Relaxed structures from a DFT study of the reaction H* + H* → H2(g) (recombinative desorption) at two neighbouring rebonded atoms at a step's foot (Ge-H and Ge-H) on H-covered Si(001)-2×1 with rebonded SB steps

They can include metastable forms and reference structures, such as a clean host or a free molecule. Learned potentials proposed many of the starting structures, and made any amorphous part.

A slab (Ge2H90Si202), relaxed in r2SCAN+rVV10 with the first 128 atoms held:
294
Lattice="15.3748 0 0 0 30.7495 0 0 0 22.5" pbc="T T F"
H 1.922 0.789 6
H 5.766 0.789 6
H 9.609 0.789 6
H 13.453 0.789 6
H 1.922 3.055 6
H 5.766 3.055 6
H 9.609 3.055 6
H 13.453 3.055 6
H 1.922 4.633 6
H 5.766 4.633 6
H 9.609 4.633 6
H 13.453 4.633 6
H 1.922 6.899 6
H 5.766 6.899 6
H 9.609 6.899 6
H 13.453 6.899 6
H 1.922 8.476 6
H 5.766 8.476 6
H 9.609 8.476 6
H 13.453 8.476 6
H 1.922 10.742 6
H 5.766 10.742 6
H 9.609 10.742 6
H 13.453 10.742 6
H 1.922 12.32 6
H 5.766 12.32 6
H 9.609 12.32 6
H 13.453 12.32 6
H 1.922 14.586 6
H 5.766 14.586 6
H 9.609 14.586 6
H 13.453 14.586 6
H 1.922 16.164 6
H 5.766 16.164 6
H 9.609 16.164 6
H 13.453 16.164 6
H 1.922 18.43 6
H 5.766 18.43 6
H 9.609 18.43 6
H 13.453 18.43 6
H 1.922 20.007 6
H 5.766 20.007 6
H 9.609 20.007 6
H 13.453 20.007 6
H 1.922 22.273 6
H 5.766 22.273 6
H 9.609 22.273 6
H 13.453 22.273 6
H 1.922 23.851 6
H 5.766 23.851 6
H 9.609 23.851 6
H 13.453 23.851 6
H 1.922 26.117 6
H 5.766 26.117 6
H 9.609 26.117 6
H 13.453 26.117 6
H 1.922 27.695 6
H 5.766 27.695 6
H 9.609 27.695 6
H 13.453 27.695 6
H 1.922 29.961 6
H 5.766 29.961 6
H 9.609 29.961 6
H 13.453 29.961 6
Si 1.922 1.922 6.968
Si 5.766 1.922 6.968
Si 9.609 1.922 6.968
Si 13.453 1.922 6.968
Si 1.922 5.766 6.968
Si 5.766 5.766 6.968
Si 9.609 5.766 6.968
Si 13.453 5.766 6.968
Si 1.922 9.609 6.968
Si 5.766 9.609 6.968
Si 9.609 9.609 6.968
Si 13.453 9.609 6.968
Si 1.922 13.453 6.968
Si 5.766 13.453 6.968
Si 9.609 13.453 6.968
Si 13.453 13.453 6.968
Si 1.922 17.297 6.968
Si 5.766 17.297 6.968
Si 9.609 17.297 6.968
Si 13.453 17.297 6.968
Si 1.922 21.14 6.968
Si 5.766 21.14 6.968
Si 9.609 21.14 6.968
Si 13.453 21.14 6.968
Si 1.922 24.984 6.968
Si 5.766 24.984 6.968
Si 9.609 24.984 6.968
Si 13.453 24.984 6.968
Si 1.922 28.828 6.968
Si 5.766 28.828 6.968
Si 9.609 28.828 6.968
Si 13.453 28.828 6.968
Si 0 1.922 8.327
Si 3.844 1.922 8.327
Si 7.687 1.922 8.327
Si 11.531 1.922 8.327
Si 0 5.766 8.327
Si 3.844 5.766 8.327
Si 7.687 5.766 8.327
Si 11.531 5.766 8.327
Si 0 9.609 8.327
Si 3.844 9.609 8.327
Si 7.687 9.609 8.327
Si 11.531 9.609 8.327
Si 0 13.453 8.327
Si 3.844 13.453 8.327
Si 7.687 13.453 8.327
Si 11.531 13.453 8.327
Si 0 17.297 8.327
Si 3.844 17.297 8.327
Si 7.687 17.297 8.327
Si 11.531 17.297 8.327
Si 0 21.14 8.327
Si 3.844 21.14 8.327
Si 7.687 21.14 8.327
Si 11.531 21.14 8.327
Si 0 24.984 8.327
Si 3.844 24.984 8.327
Si 7.687 24.984 8.327
Si 11.531 24.984 8.327
Si 0 28.828 8.327
Si 3.844 28.828 8.327
Si 7.687 28.828 8.327
Si 11.531 28.828 8.327
Si 0 3.844 9.629
Si 3.842 3.843 9.63
Si 7.689 3.843 9.63
Si 11.533 3.843 9.628
Si 3.852 11.525 9.615
Si 7.687 11.526 9.623
Si 11.55 11.52 9.634
Si 15.338 11.529 9.617
Si 3.863 26.911 9.615
Si 7.668 26.911 9.615
Si 11.551 26.911 9.615
Si 15.355 26.911 9.615
Si 3.863 15.383 9.667
Si 7.666 15.381 9.669
Si 11.561 15.383 9.67
Si 15.345 15.381 9.668
Si 3.876 19.219 9.711
Si 7.655 19.22 9.71
Si 11.566 19.22 9.709
Si 15.342 19.219 9.709
Si 3.868 23.057 9.669
Si 7.662 23.057 9.668
Si 11.557 23.057 9.668
Si 15.35 23.057 9.668
Si 3.834 7.712 9.783
Si 7.693 7.715 9.788
Si 11.549 7.712 9.789
Si 15.369 7.715 9.792
Si 3.845 30.719 9.794
Si 7.686 30.719 9.795
Si 11.534 30.719 9.794
Si 15.373 30.719 9.794
Si 1.921 3.843 10.944
Si 5.765 3.838 10.942
Si 9.612 3.838 10.942
Si 13.454 3.846 10.945
Si 1.91 11.498 10.866
Si 9.605 11.5 10.928
Si 5.774 11.598 10.947
Si 1.922 26.94 10.869
Si 9.609 26.942 10.868
Si 13.446 11.569 10.98
Si 1.917 15.382 10.952
Si 9.613 15.39 10.953
Si 1.921 19.22 11.006
Si 9.611 19.226 11.002
Si 1.922 23.057 10.953
Si 9.609 23.061 10.95
Si 5.765 26.859 10.957
Si 13.453 26.859 10.957
Si 5.763 15.445 11.064
Si 13.454 15.42 11.08
Si 5.765 23.012 11.072
Si 13.454 23.012 11.072
Si 5.759 7.747 11.213
Si 9.619 7.741 11.218
Si 1.919 7.756 11.231
Si 5.765 19.225 11.173
Si 13.455 19.221 11.172
Si 1.921 30.679 11.234
Si 5.766 30.659 11.244
Si 9.61 30.679 11.234
Si 13.454 30.66 11.244
Si 13.462 7.796 11.252
Si 1.908 13.395 12.158
Si 9.657 13.423 12.191
Si 1.922 25.044 12.161
Si 9.609 25.047 12.16
Si 5.749 13.492 12.334
Si 1.919 17.27 12.303
Si 9.616 17.282 12.302
Si 1.922 21.169 12.303
Si 9.61 21.176 12.302
Si 5.765 24.969 12.338
Si 13.453 24.969 12.337
Si 1.921 2.01 12.428
Si 5.766 2.002 12.427
Si 9.612 2.008 12.429
Si 13.454 2.004 12.425
Si 1.92 5.677 12.427
Si 5.764 5.675 12.426
Si 9.616 5.671 12.422
Si 13.455 5.692 12.419
Si 13.429 13.468 12.353
Si 1.913 9.847 12.52
Si 5.704 9.834 12.514
Si 1.922 28.589 12.525
Si 9.609 28.59 12.524
Si 9.804 9.775 12.562
Si 13.41 9.879 12.578
Si 5.764 17.282 12.558
Si 13.453 17.276 12.551
Si 5.765 21.17 12.556
Si 13.454 21.168 12.554
Si 5.765 28.559 12.559
Si 13.454 28.56 12.558
Ge 7.771 10.71 13.39
Si 7.754 13.259 13.543
Si 3.845 2.636 13.641
Si 7.687 2.639 13.639
Si 11.535 2.64 13.641
Si 15.373 2.64 13.641
Si 3.842 5.047 13.641
Si 7.69 5.051 13.636
Si 11.539 5.052 13.639
Si 15.37 5.051 13.639
Si 0.05 13.123 13.565
Si 3.77 13.145 13.563
Si 11.476 13.13 13.633
Si 0.062 25.304 13.567
Si 3.781 25.305 13.567
Si 7.75 25.309 13.566
Si 11.469 25.31 13.566
Si 0.008 10.616 13.722
Si 3.805 10.65 13.725
Si 0.024 27.803 13.736
Si 3.82 27.803 13.736
Si 7.711 27.806 13.735
Si 11.508 27.807 13.735
Si 0.113 17.18 13.803
Si 3.725 17.184 13.804
Si 7.807 17.213 13.799
Si 11.42 17.208 13.805
Si 0.115 21.257 13.803
Si 3.727 21.259 13.804
Si 7.804 21.271 13.801
Si 11.417 21.272 13.801
Ge 11.567 10.499 14.15
Si 0.703 15.061 14.895
Si 3.123 15.073 14.902
Si 8.431 15.135 14.927
Si 10.85 15.103 14.9
Si 0.711 23.371 14.9
Si 3.131 23.371 14.901
Si 8.4 23.38 14.901
Si 10.821 23.381 14.9
H 0 2.113 15.039
H 3.845 2.111 15.039
H 7.687 2.118 15.039
H 11.533 2.114 15.038
H -0.001 5.577 15.037
H 3.847 5.576 15.038
H 7.689 5.577 15.033
H 11.531 5.579 15.036
Si 0.712 19.219 14.979
Si 3.127 19.222 14.981
Si 8.407 19.243 14.982
Si 10.821 19.241 14.979
H 0.049 10.137 15.136
H 3.832 10.144 15.128
H 0.039 28.295 15.145
H 3.804 28.295 15.145
H 7.727 28.298 15.145
H 11.492 28.298 15.144
H 0.225 15.068 16.311
H 3.613 15.066 16.313
H 7.913 15.109 16.327
H 11.315 15.131 16.32
H 0.227 23.37 16.313
H 3.616 23.37 16.314
H 7.914 23.376 16.313
H 11.306 23.377 16.313
H 0.22 19.22 16.389
H 3.622 19.22 16.39
H 7.908 19.235 16.39
H 11.315 19.239 16.389
